Relaxed structures from a DFT study of the etch step (*Ge)(*GeH)(*Si)Si(OH) + HF(g) → (*Ge)(*GeH)SiF(OH) + *SiH (HF breaking the Si-Si back bond) on Si0.5Ge0.5(100), with OH on each dimer's Si and H on its Ge, on alternate sides of the row

They can include metastable forms, forms that only their symmetry keeps from distorting, and reference structures, such as a clean host or a free molecule. Many lattices were held, and may come from another functional. Learned potentials proposed many of the starting structures, and made any amorphous part.

A slab (1 F, 28 Ge, 25 H, 4 O and 28 Si atoms), relaxed in r2SCAN+rVV10 with the first 32 atoms held:
86
Lattice="11.0667 0 0 0 11.0667 0 0 0 25" pbc="T T F"
H 3.598 0.842 6.015
H 9.121 0.841 6.005
H 4.704 1.916 6.021
H 10.257 1.954 6.036
H 0.807 3.582 6.037
H 6.372 3.599 6.016
H 1.93 4.685 6.029
H 7.483 4.721 6.046
H 9.133 6.326 6.044
H 3.584 6.371 6
H 4.724 7.489 6.036
H 10.237 7.505 6.044
H 0.831 9.102 6.049
H 6.342 9.119 6.042
H 1.928 10.234 6.016
H 7.467 10.225 6.018
Ge 2.767 0 6.959
Ge 8.3 0 6.959
Si 0 2.767 6.959
Ge 5.533 2.767 6.959
Ge 2.767 5.533 6.959
Si 8.3 5.533 6.959
Si 0 8.3 6.959
Si 5.533 8.3 6.959
Si 1.383 1.383 8.343
Ge 6.917 1.383 8.343
Si 4.15 4.15 8.343
Ge 9.683 4.15 8.343
Si 1.383 6.917 8.343
Si 6.917 6.917 8.343
Ge 4.15 9.683 8.343
Ge 9.683 9.683 8.343
Si 2.719 2.812 9.675
Si 0.051 5.518 9.706
Ge 5.539 5.526 9.726
Ge 2.756 8.274 9.747
Si 8.255 8.302 9.69
Si 5.544 11.053 9.721
Ge 0.002 0.043 9.763
Ge 8.333 2.74 9.795
Ge 4.112 1.394 10.999
Ge 9.662 6.903 10.997
Si 1.366 4.133 11.136
Si 6.938 4.162 11.079
Si 1.397 9.697 11.064
Si 9.722 1.398 11.233
Ge 4.166 6.908 11.226
Ge 6.902 9.669 11.17
Ge 5.523 2.79 12.396
Si 8.278 5.545 12.379
Ge 11.051 8.328 12.383
Si 2.764 11.052 12.366
Si 0.04 2.768 12.578
Ge 2.73 5.486 12.63
Si 5.543 8.296 12.641
Ge 8.344 11.057 12.634
Si 1.451 1.29 13.822
Si 4.072 9.744 13.829
Ge 6.846 1.438 13.94
Ge 9.636 4.227 13.869
Si 6.988 6.847 13.86
Ge 1.289 6.979 13.944
Si 9.766 9.612 13.93
Ge 4.229 4.101 14.002
Si 5 0.427 15.069
Ge 8.799 7.782 15.143
Ge 2.245 8.891 15.137
Si 0.477 10.615 15.086
Ge 3.262 2.166 15.157
Ge 7.772 3.33 15.188
Si 6.074 5.112 15.182
Si 10.529 6.031 15.159
H 2.839 2.448 16.621
H 8.189 2.96 16.631
H 8.38 8.153 16.582
H 2.643 8.555 16.594
O 5.401 10.863 16.598
O 11.057 11.064 16.61
O 5.754 5.548 16.736
O 10.878 5.471 16.68
F 5.485 8.348 16.745
H 5.48 9.313 16.75
H 5.638 6.496 16.895
H 0.555 0.626 17.072
H 5.974 0.335 17.154
H 0.212 6.093 17.295

A slab (1 F, 28 Ge, 25 H, 4 O and 28 Si atoms), relaxed in r2SCAN+rVV10 with the first 32 atoms held:
86
Lattice="11.0667 0 0 0 11.0667 0 0 0 25" pbc="T T F"
H 3.598 0.842 6.015
H 9.121 0.841 6.005
H 4.704 1.916 6.021
H 10.257 1.954 6.036
H 0.807 3.582 6.037
H 6.372 3.599 6.016
H 1.93 4.685 6.029
H 7.483 4.721 6.046
H 9.133 6.326 6.044
H 3.584 6.371 6
H 4.724 7.489 6.036
H 10.237 7.505 6.044
H 0.831 9.102 6.049
H 6.342 9.119 6.042
H 1.928 10.234 6.016
H 7.467 10.225 6.018
Ge 2.767 0 6.959
Ge 8.3 0 6.959
Si 0 2.767 6.959
Ge 5.533 2.767 6.959
Ge 2.767 5.533 6.959
Si 8.3 5.533 6.959
Si 0 8.3 6.959
Si 5.533 8.3 6.959
Si 1.383 1.383 8.343
Ge 6.917 1.383 8.343
Si 4.15 4.15 8.343
Ge 9.683 4.15 8.343
Si 1.383 6.917 8.343
Si 6.917 6.917 8.343
Ge 4.15 9.683 8.343
Ge 9.683 9.683 8.343
Si 2.719 2.812 9.675
Si 0.05 5.518 9.706
Ge 5.54 5.527 9.726
Ge 2.756 8.275 9.746
Si 8.255 8.302 9.69
Si 5.544 11.053 9.721
Ge 0.001 0.043 9.763
Ge 8.333 2.741 9.795
Ge 4.112 1.396 10.997
Ge 9.661 6.902 10.999
Si 1.365 4.134 11.135
Si 6.938 4.163 11.079
Si 1.396 9.697 11.063
Si 9.721 1.398 11.233
Ge 4.166 6.91 11.225
Ge 6.903 9.669 11.171
Ge 5.525 2.789 12.395
Si 8.277 5.545 12.381
Ge 11.052 8.327 12.384
Si 2.763 11.054 12.363
Si 0.037 2.769 12.577
Ge 2.73 5.488 12.626
Si 5.543 8.297 12.641
Ge 8.344 11.059 12.636
Si 1.449 1.291 13.818
Si 4.072 9.748 13.826
Ge 6.844 1.439 13.945
Ge 9.634 4.226 13.871
Si 6.986 6.848 13.863
Ge 1.291 6.979 13.945
Si 9.767 9.612 13.931
Ge 4.227 4.103 13.995
Si 4.992 0.432 15.071
Ge 8.8 7.782 15.143
Ge 2.249 8.892 15.134
Si 0.481 10.615 15.085
Ge 3.256 2.173 15.151
Ge 7.768 3.333 15.191
Si 6.068 5.113 15.182
Si 10.529 6.032 15.158
H 2.83 2.461 16.614
H 8.184 2.964 16.635
H 8.389 8.149 16.586
H 2.651 8.558 16.589
O 5.377 10.869 16.605
O 0.001 11.064 16.611
O 5.739 5.547 16.735
O 10.875 5.473 16.68
F 5.535 8.359 16.754
H 5.49 9.324 16.756
H 5.63 6.496 16.897
H 0.567 0.628 17.068
H 5.942 0.343 17.167
H 0.124 6.117 17.322

A slab (1 F, 28 Ge, 25 H, 4 O and 28 Si atoms), relaxed in r2SCAN+rVV10 with the first 32 atoms held:
86
Lattice="11.0667 0 0 0 11.0667 0 0 0 25" pbc="T T F"
H 3.598 0.842 6.015
H 9.121 0.841 6.005
H 4.704 1.916 6.021
H 10.257 1.954 6.036
H 0.807 3.582 6.037
H 6.372 3.599 6.016
H 1.93 4.685 6.029
H 7.483 4.721 6.046
H 9.133 6.326 6.044
H 3.584 6.371 6
H 4.724 7.489 6.036
H 10.237 7.505 6.044
H 0.831 9.102 6.049
H 6.342 9.119 6.042
H 1.928 10.234 6.016
H 7.467 10.225 6.018
Ge 2.767 0 6.959
Ge 8.3 0 6.959
Si 0 2.767 6.959
Ge 5.533 2.767 6.959
Ge 2.767 5.533 6.959
Si 8.3 5.533 6.959
Si 0 8.3 6.959
Si 5.533 8.3 6.959
Si 1.383 1.383 8.343
Ge 6.917 1.383 8.343
Si 4.15 4.15 8.343
Ge 9.683 4.15 8.343
Si 1.383 6.917 8.343
Si 6.917 6.917 8.343
Ge 4.15 9.683 8.343
Ge 9.683 9.683 8.343
Si 2.722 2.811 9.672
Si 0.047 5.52 9.707
Ge 5.54 5.527 9.727
Ge 2.758 8.275 9.745
Si 8.256 8.3 9.69
Si 5.548 11.048 9.72
Ge 0 0.043 9.763
Ge 8.332 2.741 9.793
Ge 4.113 1.389 10.99
Ge 9.659 6.903 11.006
Si 1.366 4.133 11.127
Si 6.941 4.165 11.079
Si 1.396 9.696 11.062
Si 9.714 1.393 11.232
Ge 4.173 6.917 11.225
Ge 6.903 9.66 11.174
Ge 5.536 2.772 12.384
Si 8.268 5.551 12.392
Ge 11.055 8.327 12.387
Si 2.771 11.047 12.36
Si 0.035 2.769 12.564
Ge 2.73 5.495 12.611
Ge 8.344 11.045 12.639
Si 5.545 8.296 12.657
Si 1.437 1.284 13.798
Si 4.082 9.757 13.836
Ge 6.847 1.424 13.946
Ge 9.644 4.227 13.86
Si 6.985 6.851 13.897
Ge 1.298 6.977 13.944
Si 9.771 9.606 13.94
Ge 4.234 4.106 13.96
Si 4.974 0.468 15.077
Ge 3.237 2.191 15.113
Ge 2.258 8.891 15.133
Si 0.49 10.614 15.087
Ge 7.787 3.312 15.169
Si 6.076 5.083 15.167
Si 10.536 6.028 15.154
Ge 8.81 7.777 15.161
F 5.702 8.52 16.447
O 0.06 0.017 16.624
H 2.831 2.473 16.59
H 8.196 2.956 16.619
H 8.431 8.137 16.609
H 2.661 8.563 16.591
H 5.624 9.45 16.633
O 10.884 5.465 16.677
O 5.729 5.555 16.714
O 5.377 11.055 16.657
H 0.428 0.851 16.931
H 4.756 0.251 17.344
H 5.499 4.859 17.335
H 0.07 6.124 17.331

A slab (1 F, 28 Ge, 25 H, 4 O and 28 Si atoms), relaxed in r2SCAN+rVV10 with the first 32 atoms held:
86
Lattice="11.0667 0 0 0 11.0667 0 0 0 25" pbc="T T F"
H 3.598 0.842 6.015
H 9.121 0.841 6.005
H 4.704 1.916 6.021
H 10.257 1.954 6.036
H 0.807 3.582 6.037
H 6.372 3.599 6.016
H 1.93 4.685 6.029
H 7.483 4.721 6.046
H 9.133 6.326 6.044
H 3.584 6.371 6
H 4.724 7.489 6.036
H 10.237 7.505 6.044
H 0.831 9.102 6.049
H 6.342 9.119 6.042
H 1.928 10.234 6.016
H 7.467 10.225 6.018
Ge 2.767 0 6.959
Ge 8.3 0 6.959
Si 0 2.767 6.959
Ge 5.533 2.767 6.959
Ge 2.767 5.533 6.959
Si 8.3 5.533 6.959
Si 0 8.3 6.959
Si 5.533 8.3 6.959
Si 1.383 1.383 8.343
Ge 6.917 1.383 8.343
Si 4.15 4.15 8.343
Ge 9.683 4.15 8.343
Si 1.383 6.917 8.343
Si 6.917 6.917 8.343
Ge 4.15 9.683 8.343
Ge 9.683 9.683 8.343
Si 2.719 2.812 9.674
Si 0.05 5.518 9.706
Ge 5.54 5.525 9.726
Ge 2.757 8.274 9.746
Si 8.255 8.302 9.69
Si 5.544 11.053 9.72
Ge 0.001 0.043 9.763
Ge 8.333 2.74 9.795
Ge 4.112 1.394 10.996
Ge 9.66 6.902 10.999
Si 1.364 4.133 11.134
Si 6.939 4.161 11.079
Si 1.396 9.696 11.063
Si 9.721 1.397 11.233
Ge 4.166 6.907 11.225
Ge 6.901 9.668 11.169
Ge 5.523 2.788 12.395
Si 8.276 5.545 12.381
Ge 11.051 8.326 12.383
Si 2.764 11.053 12.363
Si 0.037 2.768 12.578
Ge 2.729 5.485 12.626
Si 5.543 8.295 12.641
Ge 8.342 11.056 12.634
Si 1.449 1.289 13.818
Si 4.071 9.746 13.825
Ge 6.843 1.435 13.942
Ge 9.634 4.226 13.871
Si 6.986 6.847 13.864
Ge 1.288 6.976 13.943
Si 9.765 9.611 13.929
Ge 4.227 4.101 13.997
Si 4.992 0.429 15.071
Ge 8.801 7.78 15.144
Ge 2.243 8.89 15.13
Si 0.477 10.615 15.084
Ge 3.258 2.169 15.152
Ge 7.767 3.33 15.188
Si 6.069 5.11 15.181
Si 10.53 6.029 15.16
H 2.833 2.454 16.615
H 8.181 2.963 16.633
H 8.389 8.149 16.585
H 2.647 8.556 16.585
O 5.376 10.869 16.606
O 11.061 11.063 16.609
O 5.743 5.542 16.735
O 10.881 5.472 16.681
F 5.54 8.357 16.675
H 5.497 9.321 16.721
H 5.635 6.491 16.895
H 0.562 0.62 17.072
H 5.948 0.339 17.167
H 0.194 6.1 17.302

A slab (1 F, 28 Ge, 25 H, 4 O and 28 Si atoms), relaxed in r2SCAN+rVV10 with the first 32 atoms held:
86
Lattice="11.0667 0 0 0 11.0667 0 0 0 25" pbc="T T F"
H 3.598 0.842 6.015
H 9.121 0.841 6.006
H 4.704 1.916 6.021
H 10.257 1.954 6.036
H 0.807 3.582 6.037
H 6.372 3.599 6.017
H 1.93 4.685 6.029
H 7.483 4.721 6.046
H 9.133 6.326 6.044
H 3.584 6.371 6
H 4.724 7.488 6.036
H 10.237 7.505 6.044
H 0.831 9.102 6.049
H 6.342 9.119 6.042
H 1.928 10.234 6.017
H 7.467 10.225 6.018
Ge 2.767 0 6.959
Ge 8.3 0 6.959
Si 0 2.767 6.959
Ge 5.533 2.767 6.959
Ge 2.767 5.533 6.959
Si 8.3 5.533 6.959
Si 0 8.3 6.959
Si 5.533 8.3 6.959
Si 1.383 1.383 8.343
Ge 6.917 1.383 8.343
Si 4.15 4.15 8.343
Ge 9.683 4.15 8.343
Si 1.383 6.917 8.343
Si 6.917 6.917 8.343
Ge 4.15 9.683 8.343
Ge 9.683 9.683 8.343
Si 5.535 0.009 9.711
Si 2.726 2.81 9.686
Si 0.069 5.51 9.716
Ge 5.533 5.528 9.728
Ge 2.755 8.264 9.746
Si 8.261 8.295 9.682
Ge 0 0.042 9.766
Ge 8.318 2.743 9.792
Ge 4.121 1.409 11.028
Ge 9.67 6.893 10.994
Si 6.916 4.157 11.084
Si 1.399 9.687 11.059
Ge 6.908 9.696 11.116
Si 9.708 1.403 11.222
Si 1.397 4.135 11.17
Ge 4.169 6.911 11.236
Si 8.265 5.54 12.361
Ge 11.059 8.31 12.385
Si 2.761 11.041 12.361
Ge 5.541 2.793 12.456
Si 0.013 2.777 12.567
Si 5.536 8.371 12.575
Ge 8.342 11.038 12.612
Ge 2.777 5.489 12.702
Si 7.013 6.962 13.738
Si 1.376 1.245 13.771
Si 4.071 9.749 13.843
Ge 6.833 1.359 13.948
Ge 9.608 4.239 13.87
Si 9.755 9.592 13.918
Ge 1.279 6.967 13.97
Ge 4.226 4.028 14.122
H 6.105 6.07 14.507
Si 4.963 0.408 15.136
Ge 3.158 2.069 15.102
Ge 8.767 7.791 15.139
Ge 2.241 8.883 15.135
Si 0.456 10.589 15.074
Si 10.493 6.04 15.174
Ge 7.941 3.1 15.252
Si 5.886 4.185 15.931
H 8.575 2.543 16.547
H 2.697 2.353 16.565
H 8.302 8.175 16.558
H 2.648 8.562 16.593
O 11.056 11.056 16.597
O 10.819 5.485 16.703
O 5.325 11.017 16.684
F 5.946 5.56 16.759
H 0.573 0.604 17.052
O 5.439 3.051 17.062
H 5.647 0.687 17.22
H 11.057 6.142 17.363
H 4.58 3.174 17.485
